Relaxed structures: CoSeBr

One point defect at a time was put into CoSeBr: Co vacancy; Se vacancy; Co-on-Se antisite. The perfect cell has 24 atoms. Its lattice was held, and the atoms relaxed.

A neutral Co vacancy in CoSeBr (Pmmn), 24-atom cell, spin-polarized, relaxed in r2SCAN+rVV10:
{"group": "Fmm2", "cell": {"a": 9.415, "b": 13.88, "c": 15.381}, "sites": [["Br", "8b", 0.25, 0.25, 0.3255], ["Br", "8c", 0, 0.1256, 0.6732], ["Br", "8c", 0, 0.1302, 0.1788], ["Br", "8d", 0.2454, 0, 0.824], ["Co", "4a", 0, 0, 0.5668], ["Co", "8c", 0, 0.2442, 0.0674], ["Co", "16e", 0.244, 0.1246, 0.9318], ["Se", "8b", 0.25, 0.25, 0.0344], ["Se", "8c", 0, 0.1247, 0.964], ["Se", "8c", 0, 0.126, 0.4647], ["Se", "8d", 0.2446, 0, 0.5361]]}

A neutral Co vacancy in CoSeBr (Pmmn), 24-atom cell, spin-polarized, relaxed in rVV10:
{"group": "Fmm2", "cell": {"a": 9.598, "b": 14.168, "c": 15.295}, "sites": [["Br", "8b", 0.25, 0.25, 0.3217], ["Br", "8c", 0, 0.1255, 0.677], ["Br", "8c", 0, 0.1297, 0.1824], ["Br", "8d", 0.2439, 0, 0.8205], ["Co", "4a", 0, 0, 0.5676], ["Co", "8c", 0, 0.2444, 0.0693], ["Co", "16e", 0.2423, 0.1246, 0.9303], ["Se", "8b", 0.25, 0.25, 0.0341], ["Se", "8c", 0, 0.1248, 0.9648], ["Se", "8c", 0, 0.126, 0.4642], ["Se", "8d", 0.2446, 0, 0.5367]]}

A neutral Se vacancy in CoSeBr (Pmmn), 24-atom cell, spin-polarized, relaxed in r2SCAN+rVV10:
{"group": "Fmm2", "cell": {"a": 9.415, "b": 13.88, "c": 15.381}, "sites": [["Br", "4a", 0, 0, 0.0775], ["Br", "4a", 0, 0, 0.5678], ["Br", "8c", 0, 0.2389, 0.0677], ["Br", "16e", 0.2452, 0.1239, 0.9274], ["Co", "8b", 0.25, 0.25, 0.3203], ["Co", "8c", 0, 0.1232, 0.1847], ["Co", "8c", 0, 0.1308, 0.6679], ["Co", "8d", 0.2446, 0, 0.322], ["Se", "4a", 0, 0, 0.2864], ["Se", "8c", 0, 0.2488, 0.2858], ["Se", "16e", 0.2454, 0.1233, 0.7194]]}

A neutral Se vacancy in CoSeBr (Pmmn), 24-atom cell, spin-polarized, relaxed in rVV10:
{"group": "Fmm2", "cell": {"a": 9.598, "b": 14.168, "c": 15.295}, "sites": [["Br", "4a", 0, 0, 0.0714], ["Br", "4a", 0, 0, 0.576], ["Br", "8c", 0, 0.2435, 0.0654], ["Br", "16e", 0.2476, 0.1235, 0.9299], ["Co", "8b", 0.25, 0.25, 0.321], ["Co", "8c", 0, 0.1239, 0.1802], ["Co", "8c", 0, 0.1317, 0.6744], ["Co", "8d", 0.2423, 0, 0.3218], ["Se", "4a", 0, 0, 0.2824], ["Se", "8c", 0, 0.2487, 0.2837], ["Se", "16e", 0.2422, 0.1232, 0.7184]]}

A neutral Co-on-Se antisite in CoSeBr (Pmmn), 24-atom cell, spin-polarized, relaxed in r2SCAN+rVV10:
{"group": "Fmm2", "cell": {"a": 9.415, "b": 13.88, "c": 15.381}, "sites": [["Br", "4a", 0, 0, 0.0771], ["Br", "4a", 0, 0, 0.5718], ["Br", "8c", 0, 0.2396, 0.0679], ["Br", "16e", 0.2391, 0.1233, 0.9271], ["Co", "4a", 0, 0, 0.7664], ["Co", "8b", 0.25, 0.25, 0.321], ["Co", "8c", 0, 0.1216, 0.1851], ["Co", "8c", 0, 0.1355, 0.6722], ["Co", "8d", 0.2428, 0, 0.8207], ["Se", "4a", 0, 0, 0.2891], ["Se", "8c", 0, 0.2453, 0.2872], ["Se", "16e", 0.2435, 0.1237, 0.7197]]}

A neutral Co-on-Se antisite in CoSeBr (Pmmn), 24-atom cell, spin-polarized, relaxed in rVV10:
{"group": "Fmm2", "cell": {"a": 9.598, "b": 14.168, "c": 15.295}, "sites": [["Br", "4a", 0, 0, 0.0737], ["Br", "4a", 0, 0, 0.571], ["Br", "8c", 0, 0.2484, 0.0712], ["Br", "16e", 0.2351, 0.1236, 0.9287], ["Co", "4a", 0, 0, 0.7724], ["Co", "8b", 0.25, 0.25, 0.3194], ["Co", "8c", 0, 0.1232, 0.1834], ["Co", "8c", 0, 0.1266, 0.6787], ["Co", "8d", 0.2295, 0, 0.8187], ["Se", "4a", 0, 0, 0.289], ["Se", "8c", 0, 0.2489, 0.2859], ["Se", "16e", 0.2444, 0.1241, 0.7162]]}
